Relaxed structures from a DFT study of an adlayer of NO on Ru(10-11)

They can include metastable forms and reference structures, such as a clean host or a free molecule. Learned potentials proposed many of the starting structures, and made any amorphous part.

A slab (N11O11Ru56), relaxed in rev-vdW-DF2 with the first 28 atoms held:
78
Lattice="9.7555 0 0 -4.8777 9.4871 0 0 0 22.5" pbc="T T F"
Ru 3.493 0 6
Ru 8.371 1.355 6
Ru 3.493 2.711 6
Ru -1.385 4.066 6
Ru 3.493 5.421 6
Ru -1.385 6.777 6
Ru 3.493 8.132 6
Ru 0.866 0 6.343
Ru 5.743 1.355 6.343
Ru 0.866 2.711 6.343
Ru 5.744 4.066 6.343
Ru 0.866 5.421 6.343
Ru 5.744 6.777 6.343
Ru 0.866 8.132 6.343
Ru 7.241 0 8.058
Ru 2.363 1.355 8.058
Ru 7.241 2.711 8.058
Ru 2.363 4.066 8.058
Ru -2.515 5.421 8.058
Ru 2.363 6.777 8.058
Ru -2.515 8.132 8.058
Ru 4.614 0 8.401
Ru -0.264 1.355 8.401
Ru 4.614 2.711 8.401
Ru -0.264 4.066 8.401
Ru 4.614 5.421 8.401
Ru -0.264 6.777 8.401
Ru 4.614 8.132 8.401
Ru 1.262 0.005 10.149
Ru 6.114 1.364 10.113
Ru 1.259 2.713 10.134
Ru 6.115 4.07 10.121
Ru 1.236 5.425 10.124
Ru 6.137 6.785 10.132
Ru 1.236 8.132 10.112
Ru 3.509 6.779 10.449
Ru 8.384 0.003 10.451
Ru 3.507 1.351 10.454
Ru -1.366 2.717 10.451
Ru 3.499 4.063 10.464
Ru -1.378 5.434 10.468
Ru -1.371 8.143 10.454
Ru 5.067 0.005 12.122
Ru 0.062 1.348 12.141
Ru 5.057 2.729 12.132
Ru 0.179 6.768 12.136
Ru 4.941 8.146 12.139
Ru 0.079 4.053 12.176
Ru 4.958 5.441 12.171
Ru 2.469 0.003 12.611
Ru 7.247 1.374 12.626
Ru 2.414 2.69 12.586
Ru -2.463 6.804 12.585
Ru 2.37 8.121 12.627
Ru 7.24 4.094 12.654
Ru 2.366 5.402 12.655
N 6.21 0.005 13.828
N 8.921 1.368 13.846
N 6.189 2.769 13.839
N 1.313 6.728 13.84
N 4.045 8.134 13.845
N -0.798 4.092 13.87
N 4.08 5.409 13.867
N 2.755 1.352 14.001
N 2.03 3.929 14.017
N -2.849 5.572 14.018
N -2.109 8.145 13.999
O 5.96 0.006 15.008
O -0.678 1.372 15.024
O 5.91 2.772 15.014
O -0.692 4.127 15.047
O 4.188 5.379 15.044
O 1.037 6.726 15.016
O 4.202 8.134 15.023
O 2.993 1.387 15.162
O 1.879 3.95 15.192
O 6.755 5.553 15.193
O -1.859 8.109 15.158

A slab (N11O11Ru56), relaxed in rev-vdW-DF2 with the first 28 atoms held:
78
Lattice="9.7555 0 0 -4.8777 9.4871 0 0 0 22.5" pbc="T T F"
Ru 3.493 0 6
Ru 8.371 1.355 6
Ru 3.493 2.711 6
Ru -1.385 4.066 6
Ru 3.493 5.421 6
Ru -1.385 6.777 6
Ru 3.493 8.132 6
Ru 0.866 0 6.343
Ru 5.743 1.355 6.343
Ru 0.866 2.711 6.343
Ru 5.744 4.066 6.343
Ru 0.866 5.421 6.343
Ru 5.744 6.777 6.343
Ru 0.866 8.132 6.343
Ru 7.241 0 8.058
Ru 2.363 1.355 8.058
Ru 7.241 2.711 8.058
Ru 2.363 4.066 8.058
Ru -2.515 5.421 8.058
Ru 2.363 6.777 8.058
Ru -2.515 8.132 8.058
Ru 4.614 0 8.401
Ru -0.264 1.355 8.401
Ru 4.614 2.711 8.401
Ru -0.264 4.066 8.401
Ru 4.614 5.421 8.401
Ru -0.264 6.777 8.401
Ru 4.614 8.132 8.401
Ru 1.227 0.011 10.094
Ru 6.131 1.36 10.133
Ru 1.226 2.704 10.09
Ru 6.101 4.067 10.119
Ru 1.244 5.421 10.122
Ru 6.117 6.784 10.112
Ru 1.251 8.133 10.14
Ru 3.509 6.779 10.43
Ru 3.515 1.364 10.463
Ru -1.38 2.727 10.466
Ru 3.488 4.054 10.495
Ru -1.37 5.416 10.455
Ru -1.376 8.158 10.46
Ru 3.49 9.472 10.456
Ru 0.111 1.365 12.143
Ru 5.031 5.429 12.127
Ru 0.044 6.788 12.124
Ru 5.06 8.154 12.126
Ru 0.093 9.478 12.189
Ru 4.982 2.695 12.256
Ru 0.113 4.072 12.272
Ru 2.401 5.434 12.533
Ru 2.373 2.731 12.579
Ru 7.221 4.061 12.617
Ru -2.52 6.77 12.62
Ru 2.426 8.109 12.578
Ru -2.482 9.484 12.551
Ru 7.25 1.314 12.659
N 6.164 5.477 13.824
N -0.84 6.823 13.837
N -3.555 8.292 13.812
N 3.892 0.081 13.85
N -0.604 1.299 13.865
N 3.88 2.755 13.874
N -0.978 4.12 13.877
N 1.725 4.165 13.894
N 2.857 6.734 13.938
N 6.598 2.658 13.954
N 2.005 9.337 14.015
O 4.004 0.071 15.033
O -0.504 1.266 15.039
O 3.958 2.875 15.049
O 5.91 5.467 15.003
O -0.667 6.849 15.011
O -3.782 8.292 14.998
O 6.456 2.686 15.138
O -0.919 4.129 15.061
O 1.589 4.156 15.084
O 3.078 6.708 15.105
O 1.819 9.334 15.189

A slab (N12O12Ru56), relaxed in rev-vdW-DF2 with the first 28 atoms held:
80
Lattice="9.7555 0 0 -4.8777 9.4871 0 0 0 22.5" pbc="T T F"
Ru 3.493 0 6
Ru 8.371 1.355 6
Ru 3.493 2.711 6
Ru -1.385 4.066 6
Ru 3.493 5.421 6
Ru -1.385 6.777 6
Ru 3.493 8.132 6
Ru 0.866 0 6.343
Ru 5.743 1.355 6.343
Ru 0.866 2.711 6.343
Ru 5.744 4.066 6.343
Ru 0.866 5.421 6.343
Ru 5.744 6.777 6.343
Ru 0.866 8.132 6.343
Ru 7.241 0 8.058
Ru 2.363 1.355 8.058
Ru 7.241 2.711 8.058
Ru 2.363 4.066 8.058
Ru -2.515 5.421 8.058
Ru 2.363 6.777 8.058
Ru -2.515 8.132 8.058
Ru 4.614 0 8.401
Ru -0.264 1.355 8.401
Ru 4.614 2.711 8.401
Ru -0.264 4.066 8.401
Ru 4.614 5.421 8.401
Ru -0.264 6.777 8.401
Ru 4.614 8.132 8.401
Ru 1.242 0.011 10.125
Ru 6.11 1.35 10.086
Ru 1.234 2.727 10.108
Ru 6.112 4.056 10.109
Ru 1.23 5.431 10.085
Ru 6.118 6.771 10.128
Ru 1.269 8.135 10.116
Ru -1.376 5.402 10.448
Ru -1.374 8.133 10.431
Ru 8.386 0 10.457
Ru 3.503 1.375 10.455
Ru -1.369 2.687 10.486
Ru 3.511 4.092 10.486
Ru 3.508 6.778 10.459
Ru 0.078 6.796 12.124
Ru 5.044 8.135 12.117
Ru 0.079 9.471 12.126
Ru 0.105 1.329 12.261
Ru 4.976 2.692 12.3
Ru 0.101 4.09 12.306
Ru 4.981 5.453 12.262
Ru 7.258 1.367 12.499
Ru 2.382 5.412 12.498
Ru 2.334 2.724 12.608
Ru 7.21 4.056 12.609
Ru -2.499 6.785 12.628
Ru 2.355 8.133 12.581
Ru -2.5 9.483 12.627
N 4.095 0.018 13.833
N 8.693 1.028 13.824
N 3.813 5.758 13.826
N -0.781 6.766 13.832
N -3.561 8.135 13.82
N 1.64 1.378 13.917
N 6.455 2.528 13.874
N 3.872 2.867 13.876
N -1.008 3.921 13.879
N 1.575 4.258 13.874
N 6.515 5.407 13.917
N 2.263 8.139 14.35
O 4.229 0.061 15.012
O 8.763 0.901 15.001
O 3.884 5.89 15.001
O -0.644 6.727 15.012
O -3.84 8.137 14.996
O 1.505 1.398 15.106
O 6.369 2.486 15.069
O 3.924 2.982 15.054
O -0.958 3.816 15.057
O 1.492 4.298 15.07
O 6.379 5.389 15.106
O 2.077 8.142 15.497

A slab (N12O12Ru56), relaxed in rev-vdW-DF2 with the first 28 atoms held:
80
Lattice="9.7555 0 0 -4.8777 9.4871 0 0 0 22.5" pbc="T T F"
Ru 3.493 0 6
Ru 8.371 1.355 6
Ru 3.493 2.711 6
Ru -1.385 4.066 6
Ru 3.493 5.421 6
Ru -1.385 6.777 6
Ru 3.493 8.132 6
Ru 0.866 0 6.343
Ru 5.743 1.355 6.343
Ru 0.866 2.711 6.343
Ru 5.744 4.066 6.343
Ru 0.866 5.421 6.343
Ru 5.744 6.777 6.343
Ru 0.866 8.132 6.343
Ru 7.241 0 8.058
Ru 2.363 1.355 8.058
Ru 7.241 2.711 8.058
Ru 2.363 4.066 8.058
Ru -2.515 5.421 8.058
Ru 2.363 6.777 8.058
Ru -2.515 8.132 8.058
Ru 4.614 0 8.401
Ru -0.264 1.355 8.401
Ru 4.614 2.711 8.401
Ru -0.264 4.066 8.401
Ru 4.614 5.421 8.401
Ru -0.264 6.777 8.401
Ru 4.614 8.132 8.401
Ru 1.238 0.01 10.12
Ru 6.115 1.358 10.123
Ru 1.237 2.713 10.121
Ru 6.112 4.062 10.119
Ru 1.248 5.423 10.119
Ru 6.12 6.78 10.11
Ru 1.248 8.138 10.123
Ru -1.373 5.415 10.448
Ru 3.507 6.779 10.424
Ru -1.373 8.141 10.449
Ru 3.507 1.36 10.468
Ru -1.372 2.714 10.465
Ru 3.501 4.075 10.467
Ru 3.501 9.48 10.464
Ru 5.037 5.429 12.118
Ru 0.038 6.78 12.12
Ru 5.039 8.133 12.116
Ru 0.076 1.363 12.227
Ru 4.957 2.709 12.242
Ru 0.081 4.088 12.223
Ru 0.076 9.47 12.216
Ru 2.409 5.443 12.524
Ru 2.413 8.116 12.527
Ru 2.346 0.01 12.631
Ru 7.214 1.311 12.649
Ru 2.336 2.758 12.648
Ru 7.227 4.062 12.626
Ru -2.519 6.778 12.621
N 6.167 5.428 13.818
N -0.828 6.785 13.838
N -3.585 8.136 13.819
N 3.96 0.001 13.871
N 8.876 1.213 13.875
N 3.99 2.883 13.88
N -0.933 4.081 13.872
N 2.97 6.777 13.875
N 1.767 1.41 13.969
N 6.624 2.665 13.96
N 1.811 4.284 13.951
N 1.839 9.281 13.96
O 5.915 5.41 14.998
O -0.661 6.789 15.014
O 3.209 6.776 15.04
O -3.842 8.153 14.999
O 4.044 0.047 15.054
O 8.94 1.121 15.053
O 6.501 2.673 15.144
O 4.05 2.997 15.056
O -0.853 4.048 15.056
O 1.641 4.307 15.129
O 1.669 9.259 15.137
O 1.64 1.405 15.152

A slab (N12O12Ru56), relaxed in rev-vdW-DF2 with the first 28 atoms held:
80
Lattice="9.7555 0 0 -4.8777 9.4871 0 0 0 22.5" pbc="T T F"
Ru 3.493 0 6
Ru 8.371 1.355 6
Ru 3.493 2.711 6
Ru -1.385 4.066 6
Ru 3.493 5.421 6
Ru -1.385 6.777 6
Ru 3.493 8.132 6
Ru 0.866 0 6.343
Ru 5.743 1.355 6.343
Ru 0.866 2.711 6.343
Ru 5.744 4.066 6.343
Ru 0.866 5.421 6.343
Ru 5.744 6.777 6.343
Ru 0.866 8.132 6.343
Ru 7.241 0 8.058
Ru 2.363 1.355 8.058
Ru 7.241 2.711 8.058
Ru 2.363 4.066 8.058
Ru -2.515 5.421 8.058
Ru 2.363 6.777 8.058
Ru -2.515 8.132 8.058
Ru 4.614 0 8.401
Ru -0.264 1.355 8.401
Ru 4.614 2.711 8.401
Ru -0.264 4.066 8.401
Ru 4.614 5.421 8.401
Ru -0.264 6.777 8.401
Ru 4.614 8.132 8.401
Ru 6.146 1.358 10.116
Ru 1.241 2.721 10.125
Ru 6.11 4.06 10.087
Ru 1.234 5.438 10.108
Ru 6.112 6.766 10.109
Ru 1.231 8.142 10.085
Ru -3.637 9.481 10.128
Ru 3.503 1.356 10.432
Ru -1.376 8.113 10.448
Ru 8.385 0.002 10.46
Ru -1.37 2.711 10.457
Ru 3.503 4.085 10.455
Ru -1.369 5.398 10.486
Ru 3.511 6.802 10.486
Ru 4.956 0.02 12.124
Ru 0.165 1.359 12.117
Ru 4.957 2.694 12.126
Ru 0.104 4.04 12.261
Ru 4.976 5.402 12.3
Ru 0.1 6.801 12.306
Ru 4.982 8.163 12.263
Ru 7.258 4.078 12.498
Ru 2.383 8.122 12.498
Ru 2.378 0.009 12.627
Ru 7.232 1.357 12.581
Ru 2.377 2.707 12.627
Ru 2.333 5.435 12.607
Ru -2.545 6.767 12.609
N 1.318 1.359 13.82
N 4.095 2.73 13.833
N -1.062 3.738 13.824
N 3.814 8.469 13.826
N -0.78 9.478 13.832
N 1.639 4.09 13.916
N 6.455 5.239 13.874
N 3.872 5.576 13.877
N -1.008 6.63 13.879
N 1.575 6.969 13.875
N -3.241 8.118 13.916
N 7.14 1.36 14.35
O 1.039 1.36 14.996
O 4.229 2.773 15.013
O -0.992 3.611 15
O 3.884 8.6 15.001
O -0.644 9.44 15.012
O 1.503 4.109 15.106
O 6.369 5.197 15.07
O 3.923 5.688 15.054
O -0.958 6.524 15.057
O 1.491 7.009 15.071
O -3.376 8.098 15.106
O 6.956 1.36 15.498

A slab (N14O14Ru56), relaxed in rev-vdW-DF2 with the first 28 atoms held:
84
Lattice="9.7555 0 0 -4.8777 9.4871 0 0 0 22.5" pbc="T T F"
Ru 3.493 0 6
Ru 8.371 1.355 6
Ru 3.493 2.711 6
Ru -1.385 4.066 6
Ru 3.493 5.421 6
Ru -1.385 6.777 6
Ru 3.493 8.132 6
Ru 0.866 0 6.343
Ru 5.743 1.355 6.343
Ru 0.866 2.711 6.343
Ru 5.744 4.066 6.343
Ru 0.866 5.421 6.343
Ru 5.744 6.777 6.343
Ru 0.866 8.132 6.343
Ru 7.241 0 8.058
Ru 2.363 1.355 8.058
Ru 7.241 2.711 8.058
Ru 2.363 4.066 8.058
Ru -2.515 5.421 8.058
Ru 2.363 6.777 8.058
Ru -2.515 8.132 8.058
Ru 4.614 0 8.401
Ru -0.264 1.355 8.401
Ru 4.614 2.711 8.401
Ru -0.264 4.066 8.401
Ru 4.614 5.421 8.401
Ru -0.264 6.777 8.401
Ru 4.614 8.132 8.401
Ru 1.237 0.002 10.099
Ru 6.115 1.357 10.099
Ru 1.237 2.712 10.099
Ru 6.115 4.067 10.099
Ru 1.237 5.423 10.099
Ru 6.115 6.778 10.1
Ru 1.237 8.133 10.099
Ru 8.386 0 10.447
Ru 3.508 1.356 10.447
Ru -1.37 2.711 10.447
Ru 3.508 4.066 10.447
Ru -1.37 5.422 10.447
Ru 3.508 6.777 10.447
Ru -1.37 8.132 10.447
Ru 4.945 0.002 12.265
Ru 0.068 1.357 12.265
Ru 4.946 2.712 12.265
Ru 0.068 4.068 12.265
Ru 4.945 5.423 12.265
Ru 0.068 6.778 12.266
Ru 4.945 8.134 12.265
Ru 2.323 -0.001 12.564
Ru 7.201 1.355 12.563
Ru 2.324 2.71 12.564
Ru 7.201 4.066 12.564
Ru 2.323 5.421 12.563
Ru -2.555 6.776 12.564
Ru 2.323 8.131 12.563
N 3.85 0.004 13.86
N 6.434 0.003 13.857
N 1.556 1.358 13.858
N 8.727 1.358 13.859
N 3.85 2.715 13.86
N 6.434 2.713 13.858
N -1.028 4.07 13.86
N 1.556 4.068 13.858
N 3.85 5.425 13.859
N 6.433 5.424 13.858
N -1.028 6.78 13.86
N 1.555 6.779 13.858
N -3.322 8.134 13.858
N 3.85 8.135 13.859
O 3.886 0.007 15.043
O 8.764 1.362 15.043
O 3.886 2.718 15.043
O -0.992 4.073 15.043
O 3.885 5.429 15.042
O -0.992 6.784 15.043
O 3.885 8.139 15.042
O 6.338 0.003 15.051
O 1.46 1.358 15.051
O 6.338 2.714 15.051
O 1.46 4.069 15.051
O 6.337 5.424 15.051
O 1.46 6.78 15.051
O -3.418 8.135 15.051

A slab (N14O14Ru56), relaxed in rev-vdW-DF2 with the first 28 atoms held:
84
Lattice="9.7555 0 0 -4.8777 9.4871 0 0 0 22.5" pbc="T T F"
Ru 3.493 0 6
Ru 8.371 1.355 6
Ru 3.493 2.711 6
Ru -1.385 4.066 6
Ru 3.493 5.421 6
Ru -1.385 6.777 6
Ru 3.493 8.132 6
Ru 0.866 0 6.343
Ru 5.743 1.355 6.343
Ru 0.866 2.711 6.343
Ru 5.744 4.066 6.343
Ru 0.866 5.421 6.343
Ru 5.744 6.777 6.343
Ru 0.866 8.132 6.343
Ru 7.241 0 8.058
Ru 2.363 1.355 8.058
Ru 7.241 2.711 8.058
Ru 2.363 4.066 8.058
Ru -2.515 5.421 8.058
Ru 2.363 6.777 8.058
Ru -2.515 8.132 8.058
Ru 4.614 0 8.401
Ru -0.264 1.355 8.401
Ru 4.614 2.711 8.401
Ru -0.264 4.066 8.401
Ru 4.614 5.421 8.401
Ru -0.264 6.777 8.401
Ru 4.614 8.132 8.401
Ru 1.262 0.004 10.122
Ru 6.139 1.359 10.122
Ru 1.261 2.715 10.122
Ru 6.139 4.07 10.122
Ru 1.261 5.425 10.122
Ru 6.139 6.78 10.122
Ru 1.261 8.136 10.122
Ru 8.372 0.001 10.447
Ru 3.494 1.356 10.447
Ru -1.384 2.711 10.448
Ru 3.494 4.067 10.448
Ru -1.384 5.422 10.448
Ru 3.494 6.777 10.448
Ru -1.384 8.133 10.447
Ru 5.003 0.003 12.177
Ru 0.125 1.357 12.177
Ru 5.003 2.713 12.177
Ru 0.125 4.068 12.176
Ru 5.003 5.424 12.177
Ru 0.125 6.779 12.176
Ru 5.003 8.134 12.177
Ru 2.43 0.002 12.641
Ru 7.307 1.358 12.641
Ru 2.429 2.713 12.641
Ru 7.307 4.068 12.641
Ru 2.429 5.424 12.641
Ru -2.448 6.779 12.641
Ru 2.43 8.134 12.641
N 0.431 0.003 13.676
N 5.309 1.358 13.675
N 0.431 2.714 13.675
N 5.31 4.069 13.675
N 0.432 5.424 13.675
N 5.309 6.779 13.675
N 0.431 8.134 13.675
N 7.539 0.003 14.056
N 2.661 1.359 14.056
N 7.539 2.714 14.057
N 2.662 4.069 14.056
N -2.216 5.425 14.056
N 2.661 6.78 14.057
N -2.216 8.135 14.056
O 0.324 0.002 14.871
O 5.202 1.357 14.87
O 0.325 2.713 14.87
O 5.202 4.068 14.87
O 0.325 5.423 14.87
O 5.202 6.778 14.87
O 0.324 8.134 14.87
O 7.521 0.002 15.236
O 2.642 1.358 15.236
O 7.519 2.713 15.237
O 2.642 4.068 15.236
O -2.235 5.424 15.236
O 2.642 6.779 15.237
O -2.236 8.134 15.236

A slab (N15O15Ru56), relaxed in rev-vdW-DF2 with the first 28 atoms held:
86
Lattice="9.7555 0 0 -4.8777 9.4871 0 0 0 22.5" pbc="T T F"
Ru 3.493 0 6
Ru 8.371 1.355 6
Ru 3.493 2.711 6
Ru -1.385 4.066 6
Ru 3.493 5.421 6
Ru -1.385 6.777 6
Ru 3.493 8.132 6
Ru 0.866 0 6.343
Ru 5.743 1.355 6.343
Ru 0.866 2.711 6.343
Ru 5.744 4.066 6.343
Ru 0.866 5.421 6.343
Ru 5.744 6.777 6.343
Ru 0.866 8.132 6.343
Ru 7.241 0 8.058
Ru 2.363 1.355 8.058
Ru 7.241 2.711 8.058
Ru 2.363 4.066 8.058
Ru -2.515 5.421 8.058
Ru 2.363 6.777 8.058
Ru -2.515 8.132 8.058
Ru 4.614 0 8.401
Ru -0.264 1.355 8.401
Ru 4.614 2.711 8.401
Ru -0.264 4.066 8.401
Ru 4.614 5.421 8.401
Ru -0.264 6.777 8.401
Ru 4.614 8.132 8.401
Ru 1.243 0.005 10.119
Ru 6.136 1.359 10.114
Ru 1.234 2.699 10.11
Ru 6.105 4.079 10.091
Ru 1.229 5.416 10.093
Ru 6.11 6.792 10.111
Ru 1.258 8.134 10.114
Ru 3.505 1.356 10.434
Ru 3.496 4.061 10.44
Ru -1.382 5.43 10.437
Ru -1.373 8.134 10.434
Ru 8.381 0 10.454
Ru -1.377 2.719 10.458
Ru 3.5 6.772 10.459
Ru 4.974 0.005 12.113
Ru 4.96 2.704 12.245
Ru 0.081 6.79 12.243
Ru 0.091 1.345 12.311
Ru 0.065 4.066 12.253
Ru 4.942 5.428 12.26
Ru 4.968 8.148 12.318
Ru 2.434 0.001 12.626
Ru 7.218 1.394 12.628
Ru 2.342 2.714 12.591
Ru 7.183 4.098 12.55
Ru 2.303 5.394 12.551
Ru -2.534 6.776 12.59
Ru 2.34 8.098 12.628
N 4.17 0.002 13.832
N 9.74 0.01 13.806
N -1.01 2.027 13.848
N 1.479 4.03 13.847
N -1.075 4.332 13.838
N 3.801 5.163 13.84
N 6.357 5.463 13.846
N 3.867 7.476 13.849
N 3.921 2.678 13.858
N 6.412 2.766 13.868
N 1.533 6.73 13.869
N -0.958 6.818 13.857
N 6.944 0.005 14.012
N 1.907 1.38 13.986
N -2.982 8.111 13.983
O 4.268 0.004 15.014
O 9.687 0.008 14.986
O -0.927 2.085 15.027
O 3.978 2.619 15.038
O 1.378 4.031 15.043
O -1.034 4.433 15.015
O 3.841 5.065 15.018
O 6.258 5.463 15.043
O -0.901 6.88 15.036
O 3.95 7.414 15.028
O 6.327 2.789 15.062
O 1.448 6.708 15.063
O 6.898 0.005 15.197
O 1.816 1.405 15.167
O -3.071 8.087 15.164

A slab (N15O15Ru56), relaxed in rev-vdW-DF2 with the first 28 atoms held:
86
Lattice="9.7555 0 0 -4.8777 9.4871 0 0 0 22.5" pbc="T T F"
Ru 3.493 0 6
Ru 8.371 1.355 6
Ru 3.493 2.711 6
Ru -1.385 4.066 6
Ru 3.493 5.421 6
Ru -1.385 6.777 6
Ru 3.493 8.132 6
Ru 0.866 0 6.343
Ru 5.743 1.355 6.343
Ru 0.866 2.711 6.343
Ru 5.744 4.066 6.343
Ru 0.866 5.421 6.343
Ru 5.744 6.777 6.343
Ru 0.866 8.132 6.343
Ru 7.241 0 8.058
Ru 2.363 1.355 8.058
Ru 7.241 2.711 8.058
Ru 2.363 4.066 8.058
Ru -2.515 5.421 8.058
Ru 2.363 6.777 8.058
Ru -2.515 8.132 8.058
Ru 4.614 0 8.401
Ru -0.264 1.355 8.401
Ru 4.614 2.711 8.401
Ru -0.264 4.066 8.401
Ru 4.614 5.421 8.401
Ru -0.264 6.777 8.401
Ru 4.614 8.132 8.401
Ru 1.268 0.002 10.096
Ru 6.143 1.367 10.139
Ru 1.262 2.713 10.139
Ru 6.142 4.073 10.139
Ru 1.265 5.419 10.137
Ru 6.146 6.783 10.096
Ru 1.261 8.137 10.125
Ru 8.352 0.014 10.424
Ru 3.494 1.353 10.45
Ru -1.398 2.727 10.446
Ru 3.48 4.055 10.445
Ru 3.475 6.768 10.423
Ru -1.373 8.135 10.442
Ru -1.381 5.43 10.45
Ru 0.092 1.366 12.137
Ru 4.97 5.421 12.133
Ru 4.965 8.136 12.12
Ru 4.996 2.703 12.208
Ru 0.118 4.083 12.211
Ru 5.012 0.004 12.254
Ru 0.135 6.781 12.255
Ru 7.309 1.341 12.637
Ru 2.433 5.446 12.637
Ru -2.468 6.795 12.602
Ru 2.425 8.136 12.575
Ru -2.469 9.478 12.601
Ru 2.441 2.7 12.808
Ru 7.31 4.086 12.811
N 0.26 2.672 13.634
N 5.148 4.114 13.633
N 5.171 6.8 13.599
N -4.586 9.473 13.6
N 5.135 1.387 13.7
N 0.261 5.397 13.702
N 0.244 8.136 13.721
N -2.327 8.138 14.006
N 2.526 1.162 14.099
N -2.349 5.628 14.102
N 2.733 8.136 14.332
N 7.586 1.097 14.413
N 2.712 5.689 14.413
N 7.493 3.311 14.488
N 2.612 3.478 14.483
O 0.066 2.631 14.824
O 4.945 4.154 14.822
O 5.049 6.815 14.793
O -4.707 9.456 14.794
O 5.014 1.419 14.895
O 0.139 5.367 14.896
O 0.169 8.137 14.916
O -2.377 8.138 15.186
O 2.452 1.062 15.274
O -2.423 5.727 15.277
O 2.714 8.138 15.492
O 7.477 1.006 15.564
O 2.394 3.409 15.617
O 7.271 3.381 15.621
O 2.604 5.781 15.564

A slab (N15O15Ru56), relaxed in rev-vdW-DF2 with the first 28 atoms held:
86
Lattice="9.7555 0 0 -4.8777 9.4871 0 0 0 22.5" pbc="T T F"
Ru 3.493 0 6
Ru 8.371 1.355 6
Ru 3.493 2.711 6
Ru -1.385 4.066 6
Ru 3.493 5.421 6
Ru -1.385 6.777 6
Ru 3.493 8.132 6
Ru 0.866 0 6.343
Ru 5.743 1.355 6.343
Ru 0.866 2.711 6.343
Ru 5.744 4.066 6.343
Ru 0.866 5.421 6.343
Ru 5.744 6.777 6.343
Ru 0.866 8.132 6.343
Ru 7.241 0 8.058
Ru 2.363 1.355 8.058
Ru 7.241 2.711 8.058
Ru 2.363 4.066 8.058
Ru -2.515 5.421 8.058
Ru 2.363 6.777 8.058
Ru -2.515 8.132 8.058
Ru 4.614 0 8.401
Ru -0.264 1.355 8.401
Ru 4.614 2.711 8.401
Ru -0.264 4.066 8.401
Ru 4.614 5.421 8.401
Ru -0.264 6.777 8.401
Ru 4.614 8.132 8.401
Ru 6.109 1.371 10.099
Ru 1.248 2.704 10.113
Ru 6.114 4.067 10.126
Ru 1.26 5.424 10.104
Ru 6.114 6.783 10.127
Ru 1.247 8.145 10.112
Ru -3.645 9.479 10.098
Ru -1.385 2.707 10.427
Ru -1.384 5.422 10.419
Ru -1.385 8.141 10.429
Ru 8.382 0 10.463
Ru 3.504 1.36 10.463
Ru 3.491 4.064 10.46
Ru 3.489 6.782 10.457
Ru 0.091 4.084 12.1
Ru 0.088 6.768 12.096
Ru 0.082 1.365 12.251
Ru 4.953 5.423 12.268
Ru 0.082 9.485 12.254
Ru 4.986 2.75 12.394
Ru 4.99 8.099 12.387
Ru 7.214 1.363 12.565
Ru 2.338 2.687 12.619
Ru 7.316 4.072 12.639
Ru 2.303 5.426 12.59
Ru -2.443 6.774 12.637
Ru 2.34 8.162 12.62
Ru -2.542 9.484 12.568
N -0.659 4.075 13.837
N 4.706 4.246 13.782
N 4.708 6.612 13.779
N -0.655 6.771 13.835
N 6.366 0.03 13.857
N 1.485 1.334 13.859
N 8.739 1.535 13.851
N 3.827 2.147 13.898
N 6.583 2.711 13.933
N -3.166 8.139 13.935
N 3.831 8.711 13.899
N -1.014 9.313 13.851
N 2.081 4.104 14.005
N 2.087 6.751 14.005
N -2.729 5.425 14.052
O 8.788 1.648 15.027
O -0.54 4.105 15.014
O 4.66 4.266 14.961
O 4.666 6.59 14.959
O -0.537 6.743 15.012
O -0.965 9.201 15.027
O 6.27 0.054 15.054
O 1.39 1.312 15.055
O 3.882 2.103 15.077
O 6.492 2.687 15.126
O -3.261 8.163 15.127
O 3.886 8.748 15.078
O 2.013 4.079 15.188
O 6.962 5.426 15.231
O 2.021 6.773 15.19

A slab (N15O15Ru56), relaxed in rev-vdW-DF2 with the first 28 atoms held:
86
Lattice="9.7555 0 0 -4.8777 9.4871 0 0 0 22.5" pbc="T T F"
Ru 3.493 0 6
Ru 8.371 1.355 6
Ru 3.493 2.711 6
Ru -1.385 4.066 6
Ru 3.493 5.421 6
Ru -1.385 6.777 6
Ru 3.493 8.132 6
Ru 0.866 0 6.343
Ru 5.743 1.355 6.343
Ru 0.866 2.711 6.343
Ru 5.744 4.066 6.343
Ru 0.866 5.421 6.343
Ru 5.744 6.777 6.343
Ru 0.866 8.132 6.343
Ru 7.241 0 8.058
Ru 2.363 1.355 8.058
Ru 7.241 2.711 8.058
Ru 2.363 4.066 8.058
Ru -2.515 5.421 8.058
Ru 2.363 6.777 8.058
Ru -2.515 8.132 8.058
Ru 4.614 0 8.401
Ru -0.264 1.355 8.401
Ru 4.614 2.711 8.401
Ru -0.264 4.066 8.401
Ru 4.614 5.421 8.401
Ru -0.264 6.777 8.401
Ru 4.614 8.132 8.401
Ru 1.264 0.012 10.106
Ru 6.143 1.351 10.106
Ru 1.263 2.719 10.113
Ru 6.119 4.076 10.137
Ru 1.261 5.425 10.15
Ru 6.117 6.776 10.137
Ru 1.261 8.134 10.115
Ru 8.379 0.003 10.443
Ru 3.503 1.355 10.442
Ru -1.393 2.721 10.446
Ru -1.392 8.124 10.445
Ru 3.497 4.056 10.454
Ru -1.406 5.422 10.458
Ru 3.498 6.786 10.456
Ru 0.137 1.388 12.126
Ru 5.004 2.677 12.139
Ru 4.987 5.423 12.135
Ru 5.003 8.172 12.138
Ru 0.137 9.459 12.124
Ru 0.092 4.08 12.159
Ru 0.092 6.768 12.16
Ru 2.449 0.015 12.632
Ru 7.327 1.346 12.632
Ru 2.437 2.724 12.653
Ru 7.263 4.064 12.735
Ru -2.494 6.784 12.737
Ru 2.435 8.124 12.654
Ru 2.402 5.425 12.773
N 0.602 0.2 13.666
N 5.479 1.164 13.664
N 0.447 2.747 13.655
N 0.35 5.424 13.655
N 0.447 8.103 13.655
N 5.533 3.565 13.827
N 5.535 7.287 13.829
N 4.257 5.425 13.931
N 2.818 1.39 14.014
N 2.818 9.46 14.013
N 7.701 2.646 14.055
N 2.51 3.963 14.136
N 2.512 6.888 14.137
N -2.054 8.204 14.055
N -2.328 5.425 14.154
O 0.358 2.724 14.85
O 0.186 5.424 14.848
O 0.474 0.254 14.857
O 5.351 1.109 14.855
O 0.359 8.126 14.85
O 5.389 3.446 14.996
O 5.39 7.404 14.997
O 4.354 5.424 15.104
O 2.902 1.374 15.192
O 7.75 2.62 15.235
O -2.007 8.228 15.236
O 2.904 9.474 15.192
O 2.461 3.941 15.313
O -2.427 5.423 15.334
O 2.462 6.909 15.314
